Relaxed surfaces of Zn3CdSb8 (P21)

Miller indices refer to the conventional cell with roughly a = 6.0 Å, b = 6.0 Å, c = 21.3 Å, beta = 90.1°. A slab's termination, or an adsorbate's site, needn't be the most stable one. Unless it was free, the lattice is the bulk crystal's, which may come from another functional.

A (001) slab (2 Cd, 16 Sb and 6 Zn atoms), relaxed in r2SCAN+rVV10 with the first 12 atoms held:
24
Lattice="5.9778 0 0 0 5.9832 0 0 0 33.4851" pbc="T T F"
Sb 5.51 4.008 12.485
Zn 3.647 2.107 12.591
Sb 4.458 0.11 14.111
Sb 1.668 3.102 14.059
Zn 2.479 5.098 15.579
Sb 0.616 1.016 15.685
Sb 3.513 3.937 17.702
Zn 5.428 2.079 17.786
Sb 4.488 0.064 19.256
Sb 1.42 2.895 19.32
Cd 2.449 0.874 20.98
Sb 0.449 4.918 20.967
Sb 5.899 1.694 6.99
Cd 3.97 3.547 7.674
Sb 4.728 5.954 8.84
Sb 1.544 3.021 8.9
Zn 0.685 5.089 10.385
Sb 2.604 0.96 10.468
Sb 3.69 2.019 23.187
Zn 5.517 3.923 23.22
Sb 1.578 3.017 24.711
Sb 4.704 5.883 24.79
Zn 1.056 0.665 25.746
Sb 2.774 4.858 26.547

A (10-3) slab (6 Cd, 48 Sb and 18 Zn atoms), relaxed in r2SCAN+rVV10:
72
Lattice="5.9832 0 0 0 27.9474 0 0 0 27.8913" pbc="T T F"
Sb 0.195 6.75 6.707
Sb 5.782 14.713 7.605
Cd 4.266 5.095 7.929
Sb 5.075 2.385 7.979
Zn 5.246 8.78 7.955
Sb 0.971 17.242 8.027
Sb 2.728 0.754 8.218
Zn 1.644 13.242 8.747
Sb 1.89 6.284 8.915
Sb 0.925 10.684 8.909
Zn 3.95 26.589 8.972
Sb 2.998 8.855 9.316
Zn 4.986 18.238 9.395
Sb 0.354 22.204 9.389
Sb 3.898 14.252 9.73
Sb 2.895 16.843 10.117
Sb 5.313 24.778 10.189
Sb 4.369 20.547 10.532
Sb 5.834 2.87 10.629
Sb 2.008 1.025 10.931
Zn 0.9 5.282 11.119
Zn 2.16 22.077 11.356
Sb 5.881 10.986 11.561
Cd 1.083 26.459 11.602
Sb 3.102 24.469 11.866
Cd 3.837 9.053 11.975
Zn 5.024 13.438 11.963
Zn 3.892 2.252 12.297
Sb 4.999 6.566 12.486
Sb 5.896 19.058 12.54
Zn 1.97 17.119 12.552
Sb 2.893 4.679 12.777
Sb 0.899 14.842 13.309
Sb 1.911 10.478 13.431
Sb 3.053 13.064 13.683
Sb 0.856 21.455 13.651
Sb 3.848 18.095 14.24
Sb 0.061 26.486 14.208
Sb 4.902 1.125 14.46
Sb 3.891 24.707 14.582
Sb 5.885 6.923 15.115
Zn 4.961 22.431 15.339
Sb 2.007 5.036 15.405
Sb 2.904 20.491 15.351
Zn 0.901 9.35 15.594
Cd 0.846 2.549 15.916
Zn 2.032 26.112 15.929
Sb 0.11 15.081 16.025
Sb 2.89 0.616 16.331
Cd 4.075 13.091 16.289
Zn 5.152 17.473 16.536
Zn 3.892 6.32 16.772
Sb 4.999 10.578 16.96
Sb 2.842 8.732 17.263
Sb 1.377 19.003 17.359
Sb 2.322 14.772 17.702
Sb 5.887 22.707 17.774
Sb 0.906 25.298 18.161
Sb 3.346 17.346 18.502
Zn 1.994 21.312 18.497
Sb 0.007 2.747 18.575
Zn 0.958 12.96 18.92
Sb 3.917 0.918 18.982
Sb 4.882 5.319 18.976
Zn 4.636 26.308 19.144
Sb 5.72 10.849 19.673
Zn 2.254 2.823 19.936
Sb 2.083 9.218 19.912
Sb 3.963 22.308 19.865
Cd 1.274 6.508 19.962
Sb 2.79 24.837 20.287
Sb 3.186 4.853 21.185

A (001) slab (2 Cd, 16 Sb and 6 Zn atoms), relaxed in r2SCAN+rVV10 with the first 12 atoms held:
24
Lattice="5.9778 0 0 0 5.9832 0 0 0 33.6733" pbc="T T F"
Sb 3.513 3.937 12.406
Zn 5.428 2.079 12.491
Sb 4.488 0.064 13.961
Sb 1.42 2.895 14.025
Cd 2.449 0.874 15.685
Sb 0.449 4.918 15.672
Sb 3.678 2.042 17.89
Zn 5.515 3.934 17.927
Sb 1.515 2.948 19.413
Sb 4.758 5.94 19.477
Zn 0.759 0.943 20.963
Sb 2.596 5.034 21
Sb 5.682 4.175 6.981
Zn 3.959 2.392 7.782
Sb 1.621 3.133 8.74
Sb 4.497 0.044 8.812
Zn 2.47 5.092 10.285
Sb 0.616 1.024 10.386
Sb 5.835 1.932 23.221
Cd 3.818 3.858 23.204
Sb 4.79 5.93 24.863
Sb 1.817 3.019 24.959
Zn 1.146 5.386 25.898
Sb 2.936 1.13 26.688

A (013) slab (6 Cd, 48 Sb and 18 Zn atoms), relaxed in r2SCAN+rVV10 with the first 28 atoms held:
72
Lattice="5.9778 0 0 -0.1478 27.8625 0 0 0 27.9539" pbc="T T F"
Zn 5.367 11.405 11.408
Sb 1.367 9.633 11.611
Sb 4.31 23.618 11.766
Zn 2.331 21.855 11.951
Cd 2.302 15.002 12.199
Zn 3.499 26.067 12.314
Sb 3.365 19.483 12.43
Sb 1.272 17.574 12.676
Sb 4.706 3.501 12.795
Zn 0.698 1.802 13.159
Sb 5.677 6.065 13.281
Sb 0.468 22.999 13.473
Sb 5.362 27.373 13.7
Sb 4.61 11.511 13.941
Sb 1.52 25.586 14.02
Sb 2.448 9.763 14.229
Sb 3.53 14.069 14.513
Sb 2.612 2.935 14.634
Cd 3.676 7.323 14.756
Sb 4.34 19.654 15.046
Sb 1.637 5.484 15.247
Sb 0.301 17.618 15.284
Zn 5.28 22.076 15.64
Zn 0.611 11.01 15.652
Zn 5.367 15.259 15.985
Sb 1.367 13.488 16.188
Sb 4.31 27.473 16.342
Zn 2.331 25.709 16.527
Sb 4.507 19.668 6.858
Sb 3.347 15.588 7.8
Sb 0.973 13.961 7.889
Sb 4.355 27.542 7.924
Zn 2.689 18.129 7.974
Zn 3.731 21.747 8.131
Sb 5.823 2.107 8.453
Cd 2.443 11.782 8.495
Sb 0.407 19.168 8.896
Zn 0.236 26.099 9.029
Sb 5.386 23.564 9.131
Sb 4.707 7.392 9.249
Sb 1.479 21.733 9.477
Cd 3.816 3.166 10.028
Sb 3.69 9.935 10.057
Sb 2.504 26.966 10.058
Sb 2.79 5.763 10.274
Sb 4.279 15.8 10.426
Sb 0.289 13.769 10.641
Sb 1.578 1.609 10.651
Zn 0.73 7.13 11.094
Zn 5.269 18.199 11.059
Cd 2.265 18.938 16.784
Zn 3.775 2.105 16.853
Sb 3.336 23.328 17.042
Sb 4.671 7.453 17.388
Sb 1.179 21.479 17.351
Sb 5.876 3.565 17.607
Zn 0.821 6.014 17.912
Sb 5.742 9.969 17.917
Sb 0.642 27.144 17.912
Sb 4.55 15.453 18.474
Sb 1.765 1.882 18.695
Sb 2.454 13.642 18.832
Cd 3.378 10.952 19.032
Sb 3.529 18.032 19.09
Zn 5.324 25.379 19.228
Sb 2.764 6.861 19.433
Zn 0.825 15.482 19.817
Sb 3.971 23.317 19.807
Zn 5.789 19.178 19.95
Sb 0.389 21.747 20.013
Sb 1.467 9.265 20.116
Sb 1.585 17.578 21.071

A (103) slab (6 Cd, 48 Sb and 18 Zn atoms), relaxed in r2SCAN+rVV10:
72
Lattice="5.9832 0 0 0 27.7571 0 0 0 27.7854" pbc="T T F"
Sb 2.732 3.915 6.705
Sb 3.218 23.227 7.346
Cd 3.669 1.571 7.727
Sb 2.047 20.704 7.805
Zn 4.683 5.108 8.042
Sb 4.055 7.683 8.031
Sb 0.416 9.323 8.285
Zn 1.398 24.706 8.528
Sb 1.994 27.285 8.815
Sb 0.984 4.021 8.935
Zn 4.973 11.281 9.013
Sb 2.757 15.536 9.202
Zn 4.004 19.718 9.185
Sb 5.954 1.383 9.329
Sb 5.135 23.658 9.44
Sb 0.139 21.081 9.924
Sb 3.566 12.988 10.309
Sb 4.476 17.413 10.378
Sb 3.232 7.275 10.673
Sb 1.074 9.128 11.026
Zn 2.173 4.873 11.107
Cd 0.784 15.858 11.212
Sb 3.072 27.178 11.439
Zn 1.875 11.505 11.72
Zn 5.105 1.139 11.807
Cd 3.879 24.526 11.763
Sb 5.87 13.299 11.889
Sb 4.086 3.509 12.382
Zn 5.163 7.833 12.356
Zn 1.002 20.797 12.399
Sb 3.034 18.867 12.474
Sb 0.19 5.412 12.771
Sb 1.954 23.11 13.236
Sb 0.976 27.609 13.256
Sb 5.889 24.986 13.649
Sb 2.144 16.506 13.696
Sb 2.898 11.377 14.137
Sb 5.135 19.856 14.089
Sb 3.968 8.753 14.529
Sb 4.946 13.252 14.549
Sb 3.182 3.193 15.014
Sb 0.043 17.496 15.311
Zn 2.172 0.772 15.429
Sb 1.095 5.097 15.403
Zn 3.994 15.565 15.387
Sb 2.879 23.064 15.897
Zn 2.114 7.466 15.978
Cd 0.887 11.836 16.023
Zn 4.866 24.857 16.065
Sb 0.08 9.185 16.347
Cd 3.775 20.505 16.574
Zn 5.165 3.732 16.679
Sb 4.066 27.234 16.759
Sb 0.24 1.33 17.113
Sb 1.484 18.95 17.408
Sb 0.574 23.375 17.477
Sb 3.13 15.281 17.862
Sb 2.143 12.704 18.345
Sb 2.963 7.222 18.456
Zn 1.013 16.644 18.601
Sb 5.748 20.826 18.584
Zn 1.981 25.082 18.772
Sb 3.975 4.584 18.851
Sb 4.985 9.078 18.97
Zn 4.389 11.657 19.258
Sb 3.408 27.039 19.501
Zn 1.692 3.497 19.744
Sb 1.063 0.922 19.755
Sb 5.038 15.658 19.98
Cd 0.678 7.035 20.059
Sb 0.226 13.136 20.44
Sb 5.724 4.69 21.081
